Relaxed structures from a DFT study of the aqueous cleavage of the Ga-O bond of GaF2(H2O)-OGa(OH)2(H2O) (a cluster model of Ga2O3) by HF with H3O⁺; 3 further explicit waters, its parts already together

They can include metastable forms and fragments. Learned potentials proposed many of the starting structures.

The reactants' complex (3 F, 2 Ga, 16 H and 9 O atoms, charge +1, singlet), relaxed in B3LYP-D4 in a continuum of water:
30
pbc="F F F"
O -1.638 0.421 2.75
Ga -1.088 -0.438 1.259
O -2.195 -1.855 0.646
O 0.572 -1.361 1.382
O -0.902 0.818 -0.124
Ga 0.254 0.73 -1.662
O 1.616 1.879 -0.671
F 1.583 -0.504 -1.919
F -0.052 2.051 -2.867
F -1.546 -2.713 -1.49
O 2.611 0.35 1.334
O -1.017 -0.504 -2.62
O -0.324 3.323 0.668
O 0.994 -2.823 -0.657
H -1.712 -0.173 3.514
H -3.152 -1.688 0.686
H 1.36 -0.742 1.423
H 0.751 -2.007 0.589
H 1.14 2.604 -0.203
H 2.055 1.352 0.051
H -1.95 -2.266 -0.323
H -1.224 -1.398 -2.188
H 3.464 -0.077 1.148
H 2.744 0.839 2.163
H -1.875 -0.094 -2.818
H -0.853 1.74 0.252
H -0.807 4.075 0.29
H -0.246 3.513 1.617
H 0.08 -2.948 -1.008
H 1.355 -2.103 -1.221

The products' complex (3 F, 2 Ga, 16 H and 9 O atoms, charge +1, singlet), relaxed in B3LYP-D4 in a continuum of water:
30
pbc="F F F"
O -2.737 2.258 -0.485
Ga -1.358 1.187 0.044
O 0.413 1.332 -0.691
O -0.786 2.507 1.55
O -1.368 -0.162 1.445
Ga 0.422 -2.901 -0.556
O -0.304 -2.066 -2.024
F 0.656 -4.678 -0.724
F 2.014 -2.145 -0.108
F -0.68 -2.606 0.876
O 0.556 0.733 3.011
O -1.988 -0.22 -1.25
O 0.905 0.165 -2.942
O 2.233 0.316 0.928
H -2.777 3.076 0.032
H 0.598 0.893 -1.593
H -0.193 2.092 2.227
H -0.329 3.299 1.22
H -1.185 -1.101 1.165
H -0.683 -2.687 -2.666
H -0.718 0.034 2.18
H 2.248 -0.612 0.598
H 1.332 0.525 2.435
H 0.811 0.573 3.932
H -1.36 -0.941 -1.574
H -2.442 0.141 -2.028
H 0.572 -0.741 -2.723
H 1.86 0.067 -3.084
H 1.144 1.025 -0.07
H 3.146 0.637 0.876

An intermediate (3 F, 2 Ga, 16 H and 9 O atoms, charge +1, singlet), relaxed in B3LYP-D4 in a continuum of water:
30
pbc="F F F"
O -2.849 2.256 -0.468
Ga -1.431 1.109 -0.383
O 0.364 1.601 -0.895
O -1.047 1.768 1.501
O -1.379 -0.72 0.204
Ga -0.081 -2.095 -0.149
O 0.022 -2.262 1.897
F -0.588 -3.836 -0.249
F 1.725 -1.736 -0.208
F -0.258 -1.775 -2.021
O 0.617 0.164 2.796
O -1.798 0.314 -2.253
O 1.264 0.295 -2.973
O 2.237 0.694 0.732
H -3.367 2.121 -1.275
H 0.699 1.16 -1.745
H -1.838 2.008 2.01
H -0.484 1.177 2.083
H 0.282 -1.401 2.34
H 0.638 -2.942 2.217
H -1.737 -0.808 1.102
H 2.237 -0.22 0.36
H 1.384 0.412 2.221
H 0.879 0.339 3.713
H -1.285 -0.53 -2.354
H -1.557 0.882 -3.004
H 0.907 -0.585 -2.725
H 2.228 0.204 -2.931
H 1.07 1.382 -0.213
H 3.146 1.026 0.667
